Relaxed structures: P-3m1 Cs2PtC2(11-20) on Pca21 ZrO2(100)

1 cell of Cs2PtC2(11-20) on 2 of ZrO2(100), with [0001] along [001]; the film is strained by +3.7% and −2.2% in the plane and −2.0% along its normal. The learned potential PET-MAD placed the film on the substrate, for up to three pairs of terminations. DFT then relaxed up to 6 Å on each side of the interface, with the rest of the substrate held and the rest of the film rigid, and the same atoms of each slab alone.

The interface (16 C, 16 Cs, 56 O, 8 Pt and 28 Zr atoms), relaxed in r2SCAN+rVV10:
124
Lattice="0 5.0854 0 -10.1283 0 0 0 0 53.76" pbc="T T F"
O -10.102 3.837 6.878
O -5.038 3.837 6.878
O -7.619 1.144 7.061
O -2.555 1.144 7.061
Zr -8.912 2.555 7.828
Zr -3.848 2.555 7.828
Zr -6.298 5.036 7.984
Zr -1.234 5.036 7.984
O -7.389 3.485 8.683
O -2.325 3.485 8.683
O -10.031 1.267 8.939
O -4.967 1.267 8.939
O -10.017 3.8 9.476
O -4.953 3.8 9.476
O -7.363 0.863 9.806
O -2.299 0.863 9.806
Zr -6.277 2.543 10.425
Zr -1.213 2.543 10.425
Zr -8.939 5.065 10.712
Zr -3.875 5.065 10.712
O -7.923 3.311 11.308
O -2.859 3.311 11.308
O -5.242 1.264 11.726
O -0.178 1.264 11.726
O -5.248 3.803 12.047
O -0.184 3.803 12.047
O -7.954 0.709 12.518
O -2.889 0.709 12.518
Zr -8.949 2.551 13.055
Zr -3.885 2.551 13.055
Zr -6.244 0.008 13.379
Zr -1.179 0.008 13.379
O -7.239 3.252 13.915
O -2.175 3.252 13.915
O -9.934 1.272 14.442
O -4.869 1.272 14.442
O -9.934 3.814 14.627
O -4.869 3.814 14.627
O -7.239 0.709 15.154
O -2.175 0.709 15.154
Zr -6.244 2.551 15.69
Zr -1.179 2.551 15.69
Zr -8.949 0.008 16.015
Zr -3.885 0.008 16.015
O -7.954 3.252 16.551
O -2.889 3.252 16.551
O -5.259 1.272 17.078
O -0.195 1.272 17.078
O -5.259 3.814 17.263
O -0.195 3.814 17.263
O -7.954 0.709 17.79
O -2.889 0.709 17.79
Zr -8.949 2.551 18.326
Zr -3.885 2.551 18.326
Zr -6.244 0.008 18.651
Zr -1.179 0.008 18.651
O -7.239 3.252 19.187
O -2.175 3.252 19.187
O -4.907 1.274 19.621
O -9.939 1.253 19.653
O -9.952 3.791 19.985
O -4.882 3.85 20.042
O -2.244 0.825 20.366
O -7.224 0.705 20.452
Zr -6.271 2.508 20.941
Zr -1.203 2.499 21.025
Zr -3.88 0.125 21.331
Zr -8.857 4.962 21.296
O -7.844 3.26 21.915
O -2.646 3.657 21.988
O -4.923 1.664 22.129
O -0.016 1.165 22.187
O -0.085 3.698 22.711
O -2.596 1.165 22.944
O -5.104 4.177 23.098
O -7.651 0.808 23.214
Zr -8.895 2.334 23.669
Zr -3.805 2.668 23.693
Zr -1.244 5.043 23.73
Zr -6.332 5.063 24.476
O -7.83 3.573 24.702
O -0.105 1.179 24.844
O -4.907 1.464 24.778
O -2.421 3.791 24.794
Cs -3.035 1.185 27.092
Cs -9.686 3.563 27.108
Pt -6.357 4.88 27.232
C -6.385 1.711 27.307
C -6.357 2.963 27.312
Cs -8.122 1.266 30.016
C -1.301 1.724 29.952
C -1.306 2.983 29.951
Cs -4.61 3.416 30.015
Pt -1.304 4.896 29.961
Cs -2.98 1.22 32.74
C -6.272 1.734 32.739
C -6.466 2.977 32.738
Cs -9.767 3.449 32.74
Pt -6.364 4.899 32.74
Cs -8.044 1.22 35.502
C -1.208 1.734 35.501
C -1.402 2.977 35.499
Cs -4.703 3.449 35.502
Pt -1.3 4.899 35.502
Cs -2.98 1.22 38.263
C -6.272 1.734 38.263
C -6.466 2.977 38.261
Cs -9.767 3.449 38.263
Pt -6.364 4.899 38.263
Cs -8.044 1.22 41.025
C -1.208 1.734 41.025
C -1.402 2.977 41.023
Cs -4.703 3.449 41.025
Pt -1.3 4.899 41.025
Cs -3.078 1.203 43.631
Cs -9.647 3.476 43.626
C -6.382 1.744 44.075
C -6.351 3.003 44.073
Pt -6.366 4.918 44.11
C -1.319 1.679 46.195
C -1.285 2.937 46.192
Pt -1.295 4.853 46.2
Cs -4.316 3.051 46.747
Cs -8.434 1.634 46.765

The strained slab of P-3m1 Cs2PtC2(11-20) alone (16 C, 16 Cs and 8 Pt atoms), relaxed in r2SCAN+rVV10:
40
Lattice="0 5.0854 0 -10.1283 0 0 0 0 33.6" pbc="T T F"
Cs -3.385 1.385 7.029
Cs -9.43 3.168 7.035
C -6.433 1.652 7.38
C -6.378 2.909 7.381
Pt -6.405 4.823 7.396
C -1.336 1.705 9.704
C -1.331 2.967 9.705
Pt -1.336 4.879 9.692
Cs -8.122 1.148 10.02
Cs -4.664 3.435 10.014
Cs -2.996 1.181 12.681
C -6.289 1.695 12.68
C -6.483 2.937 12.678
Cs -9.783 3.41 12.681
Pt -6.38 4.86 12.681
Cs -8.06 1.181 15.442
C -1.225 1.695 15.442
C -1.418 2.937 15.44
Cs -4.719 3.41 15.442
Pt -1.316 4.86 15.442
Cs -2.996 1.181 18.204
C -6.289 1.695 18.204
C -6.483 2.937 18.202
Cs -9.783 3.41 18.204
Pt -6.38 4.86 18.204
Cs -8.06 1.181 20.966
C -1.225 1.695 20.965
C -1.418 2.937 20.964
Cs -4.719 3.41 20.966
Pt -1.316 4.86 20.966
Cs -3.094 1.164 23.571
Cs -9.663 3.437 23.567
C -6.398 1.705 24.015
C -6.367 2.963 24.014
Pt -6.382 4.879 24.05
C -1.335 1.64 26.136
C -1.301 2.898 26.133
Pt -1.311 4.813 26.141
Cs -8.45 1.595 26.706
Cs -4.333 3.012 26.688
